Relaxed point defects in Cu3Ta22S36 (Cm)

Each is one defect in a periodic cell, named by the atoms that it adds and removes. Nearby atoms may have rearranged, and its site needn't be the most stable one. Unless it was free, the lattice is the bulk crystal's, which may come from another functional.

One Cu vacancy (Cu8S108Ta66, net moment 0.1 μB), relaxed in r2SCAN:
182
Lattice="0 9.9628 0 -12.9559 -4.9814 -0.0302 -10.9642 0 25.8271" pbc="T T T"
S -2.212 0.006 0.214
S -2.212 3.317 0.214
S -2.206 6.643 0.18
S -5.22 0.011 0.488
S -5.22 3.312 0.488
S -5.203 6.643 0.498
S -8.454 -1.669 1.545
S -8.481 1.661 1.546
S -8.454 4.992 1.545
S -11.581 -1.62 1.813
S -11.522 1.661 1.828
S -11.581 4.943 1.813
Cu -13.693 1.662 2.176
Ta -3.576 -0.042 2.321
Ta -3.576 3.365 2.321
Ta -3.553 6.643 2.342
Ta -9.914 -3.32 2.625
Ta -9.896 -0.025 2.652
Ta -9.896 3.348 2.652
Cu -12.726 -3.32 2.861
S -1.949 1.661 3.107
S -1.881 4.936 3.144
S -1.881 8.35 3.145
S -5.003 1.661 3.364
S -5.041 4.997 3.381
S -5.041 8.288 3.381
S -8.212 0.005 4.445
S -8.212 3.317 4.445
S -8.239 6.643 4.438
S -11.332 -3.32 4.731
S -11.314 0.008 4.692
S -11.314 3.315 4.692
Ta -3.325 4.995 5.14
Ta -3.325 8.291 5.14
Ta -3.328 1.661 5.176
Ta -9.645 -1.647 5.566
Ta -9.639 1.661 5.58
Ta -9.645 4.97 5.566
Cu -12.464 -1.618 5.875
Cu -12.457 1.662 5.859
Cu -12.464 4.941 5.875
S -14.656 -1.657 5.995
S -14.649 1.661 6.002
S -14.656 4.98 5.995
S -4.741 -0.007 6.271
S -4.741 3.33 6.271
S -4.739 6.643 6.287
S -7.937 -1.661 7.324
S -7.927 1.661 7.331
S -7.937 4.984 7.324
S -11.05 -1.657 7.664
S -11.054 1.661 7.664
S -11.05 4.979 7.664
Ta -16.033 -1.672 8.067
Ta -16.029 1.661 8.069
Ta -16.033 4.995 8.067
Ta -9.392 0.003 8.41
Ta -9.392 3.319 8.41
Ta -9.394 6.643 8.413
S -14.362 -3.32 8.814
S -14.369 -0.004 8.809
S -14.369 3.327 8.809
S -4.585 1.661 9.17
S -4.574 4.979 9.171
S -4.574 8.306 9.171
S -7.638 0 10.241
S -7.638 3.323 10.241
S -7.638 6.643 10.24
S -10.812 0.001 10.466
S -10.812 3.322 10.466
S -10.814 6.643 10.467
Ta -15.682 -3.32 10.849
Ta -15.681 0.001 10.852
Ta -15.681 3.321 10.852
Ta -9.252 -1.661 11.334
Ta -9.251 1.661 11.334
Ta -5.981 1.661 11.295
Ta -9.252 4.983 11.334
Ta -5.981 4.982 11.293
Ta -5.981 8.303 11.293
S -14.058 -1.66 11.698
S -14.057 1.661 11.698
S -14.058 4.983 11.698
S -17.195 -1.659 11.895
S -17.194 1.661 11.895
S -17.195 4.982 11.895
S -7.584 1.661 13.152
S -7.583 4.982 13.151
S -7.582 8.303 13.151
S -10.706 -1.66 13.328
S -10.706 1.661 13.328
S -10.706 4.982 13.328
Ta -18.799 -4.98 13.738
Ta -18.799 -1.66 13.738
Ta -15.474 -1.659 13.7
Ta -18.798 1.661 13.738
Ta -15.473 1.661 13.699
Ta -15.474 4.982 13.7
Ta -9.107 0.001 14.207
Ta -9.107 3.322 14.207
Ta -9.106 6.643 14.206
S -13.867 0.001 14.533
S -13.867 3.322 14.533
S -13.868 6.643 14.533
S -17.13 -3.32 14.765
S -17.131 0.001 14.766
S -17.131 3.322 14.766
S -7.243 0.001 15.981
S -7.243 3.322 15.981
S -7.243 6.643 15.981
S -10.508 0.001 16.211
S -10.508 3.322 16.211
S -10.507 6.643 16.211
Ta -15.267 0.001 16.541
Ta -15.267 3.322 16.541
Ta -15.268 6.643 16.541
Ta -18.532 -3.32 16.98
Ta -18.532 0.001 16.981
Ta -8.902 1.661 17.044
Ta -18.532 3.321 16.981
Ta -8.901 4.982 17.045
Ta -8.901 8.303 17.045
S -13.668 -1.66 17.421
S -13.668 1.661 17.423
S -13.668 4.982 17.421
S -16.792 -1.66 17.597
S -16.79 1.661 17.597
S -16.792 4.982 17.597
S -20.14 -3.32 18.82
S -20.139 0.001 18.821
S -20.139 3.322 18.821
S -10.322 1.661 19.04
S -10.321 4.982 19.041
S -10.321 8.303 19.041
Ta -15.12 -1.66 19.414
Ta -15.12 1.661 19.416
Ta -15.12 4.983 19.414
Ta -18.399 -1.66 19.454
Ta -18.398 1.661 19.452
Ta -18.399 4.983 19.454
Ta -8.699 0.002 19.887
Ta -8.699 3.321 19.887
Ta -8.698 6.643 19.89
S -13.572 0 20.309
S -13.572 3.323 20.309
S -13.571 6.643 20.308
S -16.739 -0.001 20.498
S -16.739 3.324 20.498
S -16.738 6.643 20.498
S -19.813 -1.661 21.58
S -19.806 1.661 21.579
S -19.813 4.983 21.58
S -10.023 -0.002 21.912
S -10.023 3.324 21.912
S -10.026 6.643 21.912
Ta -15.007 0.003 22.36
Ta -15.007 3.32 22.36
Ta -15.006 6.643 22.359
Ta -21.323 0.005 22.649
Ta -21.323 3.317 22.649
Ta -21.329 -3.32 22.654
S -13.351 1.662 23.133
S -13.361 4.981 23.139
S -13.361 8.305 23.139
S -16.509 -1.66 23.394
S -16.52 1.661 23.388
S -16.509 4.983 23.394
S -19.66 -3.32 24.48
S -19.661 -0.007 24.486
S -19.661 3.329 24.486
S -22.769 -3.32 24.674
S -22.756 -0.013 24.664
S -22.756 3.335 24.664
Ta -14.801 1.661 25.093
Ta -14.802 4.974 25.121
Ta -14.802 8.312 25.121
Ta -21.101 -1.673 25.578
Ta -21.101 1.661 25.551
Ta -21.101 4.995 25.578
Cu -10.999 6.643 25.649
Cu -10.989 0.006 25.816
Cu -10.989 3.317 25.815
